Relaxed structures: Fm-3m CrN(100) on I-4 Hg2GeSe4(001)

4 cells of CrN(100) on 2 of Hg2GeSe4(001), with [011] along [010]; the film is strained by −0.7% and −4.1% in the plane and +2.6% along its normal. The learned potential PET-MAD placed the film on the substrate, for up to three pairs of terminations. DFT then relaxed up to 6 Å on each side of the interface, with the rest of the substrate held and the rest of the film rigid, and the same atoms of each slab alone.

The interface (88 Cr, 8 Ge, 16 Hg, 88 N and 32 Se atoms), relaxed in r2SCAN+rVV10:
232
Lattice="0 5.7278 0 -11.4556 0 0 0 0 57.6" pbc="T T F"
Hg -2.869 0 6.56
Se -10.265 1.366 6.685
Se -6.923 4.375 6.681
Se -4.727 1.613 6.809
Se -1.006 4.122 6.812
Hg -8.589 2.868 8.043
Ge -11.277 0.021 8.249
Ge -5.908 5.713 8.246
Hg -2.868 2.866 8.551
Se -1.426 1.017 9.766
Se -7.272 1.161 9.769
Se -9.914 4.573 9.767
Se -4.305 4.714 9.765
Hg -5.728 2.864 11.101
Hg 0 2.864 11.101
Se -9.679 1.368 12.44
Se -3.952 1.368 12.44
Se -7.504 4.359 12.44
Se -1.776 4.359 12.44
Hg -5.728 0 13.934
Hg 0 0 13.934
Ge -8.592 2.864 13.934
Ge -2.864 2.864 13.934
Se -7.096 1.776 15.427
Se -1.368 1.776 15.427
Se -10.087 3.952 15.427
Se -4.359 3.952 15.427
Hg -8.592 0 16.766
Hg -2.864 0 16.766
Se -10.368 1.496 18.106
Se -4.64 1.496 18.106
Se -6.815 4.232 18.106
Se -1.088 4.232 18.106
Ge -5.728 0 19.599
Ge 0 0 19.599
Hg -8.592 2.864 19.599
Hg -2.864 2.864 19.599
Se -7.223 1.088 21.093
Se -1.496 1.088 21.093
Se -9.96 4.64 21.093
Se -4.232 4.64 21.093
Hg -5.717 2.85 22.394
Hg -0.017 2.884 22.393
Se -9.7 1.339 23.71
Se -7.472 4.412 23.709
Se -3.892 1.46 23.778
Se -1.83 4.287 23.776
Hg -0.179 0.103 25.081
Hg -5.543 5.647 25.088
Ge -8.585 2.875 25.186
Ge -2.86 2.874 25.434
Se -6.901 1.842 26.696
Se -10.268 3.914 26.689
Se -1.345 1.698 26.804
Se -4.364 4.056 26.807
Hg -8.588 0.016 27.01
Cr -1.435 1.456 29.438
Cr -4.258 4.303 29.44
N -11.441 0.015 29.486
N -8.575 0.011 29.501
N -5.712 0.017 29.49
N -2.846 0.011 29.538
Cr -7.115 1.481 29.488
N -8.575 2.88 29.546
N -2.847 2.881 29.543
Cr -10.029 4.277 29.479
Cr -4.262 1.444 29.567
Cr -10.023 1.452 29.587
N -11.446 2.868 29.568
N -5.703 2.881 29.568
Cr -7.106 4.301 29.591
Cr -1.407 4.311 29.568
N -7.252 1.445 31.548
N -10.118 4.314 31.547
Cr -8.671 0.013 31.573
Cr -5.807 0.016 31.56
Cr -2.943 0.015 31.566
Cr -0.089 0.018 31.561
N -10.125 1.442 31.561
N -4.397 1.445 31.554
N -1.522 1.446 31.553
Cr -8.676 2.878 31.571
Cr -5.798 2.882 31.581
Cr -2.948 2.879 31.567
Cr -0.084 2.877 31.586
N -7.264 4.313 31.56
N -4.386 4.314 31.553
N -1.532 4.31 31.555
N -8.793 0.014 33.664
N -5.928 0.017 33.666
N -3.065 0.014 33.681
N -0.201 0.016 33.666
Cr -10.225 1.447 33.678
Cr -7.362 1.449 33.655
Cr -4.496 1.447 33.675
Cr -1.642 1.447 33.651
N -8.793 2.881 33.68
N -5.929 2.878 33.683
N -3.065 2.881 33.681
N -0.202 2.878 33.685
Cr -10.231 4.311 33.655
Cr -7.358 4.311 33.678
Cr -4.501 4.312 33.65
Cr -1.637 4.312 33.675
Cr -8.906 0.016 35.743
Cr -6.042 0.016 35.743
Cr -3.178 0.016 35.743
Cr -0.314 0.016 35.743
N -10.338 1.448 35.743
N -7.474 1.448 35.743
N -4.61 1.448 35.743
N -1.746 1.448 35.743
Cr -8.906 2.88 35.743
Cr -6.042 2.88 35.743
Cr -3.178 2.88 35.743
Cr -0.314 2.88 35.743
N -10.338 4.312 35.743
N -7.474 4.312 35.743
N -4.61 4.312 35.743
N -1.746 4.312 35.743
N -9.01 0.016 37.869
N -6.146 0.016 37.869
N -3.282 0.016 37.869
N -0.418 0.016 37.869
Cr -10.442 1.448 37.869
Cr -7.578 1.448 37.869
Cr -4.714 1.448 37.869
Cr -1.85 1.448 37.869
N -9.01 2.88 37.869
N -6.146 2.88 37.869
N -3.282 2.88 37.869
N -0.418 2.88 37.869
Cr -10.442 4.312 37.869
Cr -7.578 4.312 37.869
Cr -4.714 4.312 37.869
Cr -1.85 4.312 37.869
Cr -9.113 0.016 39.996
Cr -6.249 0.016 39.996
Cr -3.386 0.016 39.996
Cr -0.522 0.016 39.996
N -10.545 1.448 39.996
N -7.681 1.448 39.996
N -4.817 1.448 39.996
N -1.954 1.448 39.996
Cr -9.113 2.88 39.996
Cr -6.249 2.88 39.996
Cr -3.386 2.88 39.996
Cr -0.522 2.88 39.996
N -10.545 4.312 39.996
N -7.681 4.312 39.996
N -4.817 4.312 39.996
N -1.954 4.312 39.996
N -9.217 0.016 42.122
N -6.353 0.016 42.122
N -3.489 0.016 42.122
N -0.625 0.016 42.122
Cr -10.649 1.448 42.122
Cr -7.785 1.448 42.122
Cr -4.921 1.448 42.122
Cr -2.057 1.448 42.122
N -9.217 2.88 42.122
N -6.353 2.88 42.122
N -3.489 2.88 42.122
N -0.625 2.88 42.122
Cr -10.649 4.312 42.122
Cr -7.785 4.312 42.122
Cr -4.921 4.312 42.122
Cr -2.057 4.312 42.122
Cr -9.321 0.016 44.248
Cr -6.457 0.016 44.248
Cr -3.593 0.016 44.248
Cr -0.729 0.016 44.248
N -10.753 1.448 44.248
N -7.889 1.448 44.248
N -5.025 1.448 44.248
N -2.161 1.448 44.248
Cr -9.321 2.88 44.248
Cr -6.457 2.88 44.248
Cr -3.593 2.88 44.248
Cr -0.729 2.88 44.248
N -10.753 4.312 44.248
N -7.889 4.312 44.248
N -5.025 4.312 44.248
N -2.161 4.312 44.248
N -9.425 0.016 46.374
N -6.561 0.016 46.374
N -3.697 0.016 46.374
N -0.833 0.016 46.374
Cr -10.857 1.448 46.374
Cr -7.993 1.448 46.374
Cr -5.129 1.448 46.374
Cr -2.265 1.448 46.374
N -9.425 2.88 46.374
N -6.561 2.88 46.374
N -3.697 2.88 46.374
N -0.833 2.88 46.374
Cr -10.857 4.312 46.374
Cr -7.993 4.312 46.374
Cr -5.129 4.312 46.374
Cr -2.265 4.312 46.374
Cr -9.528 0.016 48.5
Cr -6.664 0.016 48.5
Cr -3.8 0.016 48.5
Cr -0.936 0.016 48.5
N -10.96 1.448 48.5
N -8.096 1.448 48.5
N -5.232 1.448 48.5
N -2.368 1.448 48.5
Cr -9.528 2.88 48.5
Cr -6.664 2.88 48.5
Cr -3.8 2.88 48.5
Cr -0.936 2.88 48.5
N -10.96 4.312 48.5
N -8.096 4.312 48.5
N -5.232 4.312 48.5
N -2.368 4.312 48.5
N -9.632 0.016 50.626
N -6.768 0.016 50.626
N -3.904 0.016 50.626
N -1.04 0.016 50.626
Cr -11.064 1.448 50.626
Cr -8.2 1.448 50.626
Cr -5.336 1.448 50.626
Cr -2.472 1.448 50.626
N -9.632 2.88 50.626
N -6.768 2.88 50.626
N -3.904 2.88 50.626
N -1.04 2.88 50.626
Cr -11.064 4.312 50.626
Cr -8.2 4.312 50.626
Cr -5.336 4.312 50.626
Cr -2.472 4.312 50.626

The strained slab of Fm-3m CrN(100) alone (88 Cr and 88 N atoms), relaxed in r2SCAN+rVV10:
176
Lattice="0 5.7278 0 -11.4556 0 0 0 0 34.56" pbc="T T F"
N -11.426 0.034 6.785
N -8.562 0.034 6.785
N -5.698 0.034 6.785
N -2.834 0.034 6.785
Cr -9.977 1.466 6.843
Cr -7.114 1.466 6.843
Cr -4.25 1.466 6.843
Cr -1.386 1.466 6.843
N -11.426 2.898 6.785
N -8.562 2.898 6.785
N -5.698 2.898 6.785
N -2.834 2.898 6.785
Cr -9.977 4.33 6.843
Cr -7.114 4.33 6.843
Cr -4.25 4.33 6.843
Cr -1.386 4.33 6.843
N -10.115 1.466 8.835
N -7.251 1.466 8.835
N -4.387 1.466 8.835
N -1.523 1.466 8.835
N -10.115 4.33 8.835
N -7.251 4.33 8.835
N -4.387 4.33 8.835
N -1.523 4.33 8.835
Cr -8.662 0.034 8.861
Cr -5.798 0.034 8.861
Cr -2.934 0.034 8.861
Cr -0.07 0.034 8.861
Cr -8.662 2.898 8.861
Cr -5.798 2.898 8.861
Cr -2.934 2.898 8.861
Cr -0.07 2.898 8.861
N -8.773 0.035 10.95
N -5.909 0.035 10.95
N -3.046 0.035 10.95
N -0.182 0.035 10.95
N -8.773 2.899 10.95
N -5.909 2.899 10.95
N -3.046 2.899 10.95
N -0.182 2.899 10.95
Cr -10.201 1.467 10.955
Cr -7.337 1.467 10.955
Cr -4.473 1.467 10.955
Cr -1.609 1.467 10.955
Cr -10.201 4.331 10.955
Cr -7.337 4.331 10.955
Cr -4.473 4.331 10.955
Cr -1.609 4.331 10.955
Cr -8.879 0.036 13.028
Cr -6.016 0.036 13.028
Cr -3.152 0.036 13.028
Cr -0.288 0.036 13.028
N -10.311 1.468 13.028
N -7.447 1.468 13.028
N -4.584 1.468 13.028
N -1.72 1.468 13.028
Cr -8.879 2.9 13.028
Cr -6.016 2.9 13.028
Cr -3.152 2.9 13.028
Cr -0.288 2.9 13.028
N -10.311 4.332 13.028
N -7.447 4.332 13.028
N -4.584 4.332 13.028
N -1.72 4.332 13.028
N -8.983 0.036 15.154
N -6.119 0.036 15.154
N -3.255 0.036 15.154
N -0.391 0.036 15.154
Cr -10.415 1.468 15.154
Cr -7.551 1.468 15.154
Cr -4.687 1.468 15.154
Cr -1.823 1.468 15.154
N -8.983 2.9 15.154
N -6.119 2.9 15.154
N -3.255 2.9 15.154
N -0.391 2.9 15.154
Cr -10.415 4.332 15.154
Cr -7.551 4.332 15.154
Cr -4.687 4.332 15.154
Cr -1.823 4.332 15.154
Cr -9.087 0.036 17.28
Cr -6.223 0.036 17.28
Cr -3.359 0.036 17.28
Cr -0.495 0.036 17.28
N -10.519 1.468 17.28
N -7.655 1.468 17.28
N -4.791 1.468 17.28
N -1.927 1.468 17.28
Cr -9.087 2.9 17.28
Cr -6.223 2.9 17.28
Cr -3.359 2.9 17.28
Cr -0.495 2.9 17.28
N -10.519 4.332 17.28
N -7.655 4.332 17.28
N -4.791 4.332 17.28
N -1.927 4.332 17.28
N -9.191 0.036 19.406
N -6.327 0.036 19.406
N -3.463 0.036 19.406
N -0.599 0.036 19.406
Cr -10.623 1.468 19.406
Cr -7.759 1.468 19.406
Cr -4.895 1.468 19.406
Cr -2.031 1.468 19.406
N -9.191 2.9 19.406
N -6.327 2.9 19.406
N -3.463 2.9 19.406
N -0.599 2.9 19.406
Cr -10.623 4.332 19.406
Cr -7.759 4.332 19.406
Cr -4.895 4.332 19.406
Cr -2.031 4.332 19.406
Cr -9.294 0.036 21.532
Cr -6.43 0.036 21.532
Cr -3.566 0.036 21.532
Cr -0.703 0.036 21.532
N -10.726 1.468 21.532
N -7.862 1.468 21.532
N -4.998 1.468 21.532
N -2.135 1.468 21.532
Cr -9.294 2.9 21.532
Cr -6.43 2.9 21.532
Cr -3.566 2.9 21.532
Cr -0.703 2.9 21.532
N -10.726 4.332 21.532
N -7.862 4.332 21.532
N -4.998 4.332 21.532
N -2.135 4.332 21.532
N -9.398 0.036 23.658
N -6.534 0.036 23.658
N -3.67 0.036 23.658
N -0.806 0.036 23.658
Cr -10.83 1.468 23.658
Cr -7.966 1.468 23.658
Cr -5.102 1.468 23.658
Cr -2.238 1.468 23.658
N -9.398 2.9 23.658
N -6.534 2.9 23.658
N -3.67 2.9 23.658
N -0.806 2.9 23.658
Cr -10.83 4.332 23.658
Cr -7.966 4.332 23.658
Cr -5.102 4.332 23.658
Cr -2.238 4.332 23.658
Cr -9.502 0.036 25.785
Cr -6.638 0.036 25.785
Cr -3.774 0.036 25.785
Cr -0.91 0.036 25.785
N -10.934 1.468 25.785
N -8.07 1.468 25.785
N -5.206 1.468 25.785
N -2.342 1.468 25.785
Cr -9.502 2.9 25.785
Cr -6.638 2.9 25.785
Cr -3.774 2.9 25.785
Cr -0.91 2.9 25.785
N -10.934 4.332 25.785
N -8.07 4.332 25.785
N -5.206 4.332 25.785
N -2.342 4.332 25.785
N -9.605 0.036 27.911
N -6.741 0.036 27.911
N -3.878 0.036 27.911
N -1.014 0.036 27.911
Cr -11.037 1.468 27.911
Cr -8.174 1.468 27.911
Cr -5.31 1.468 27.911
Cr -2.446 1.468 27.911
N -9.605 2.9 27.911
N -6.741 2.9 27.911
N -3.878 2.9 27.911
N -1.014 2.9 27.911
Cr -11.037 4.332 27.911
Cr -8.174 4.332 27.911
Cr -5.31 4.332 27.911
Cr -2.446 4.332 27.911
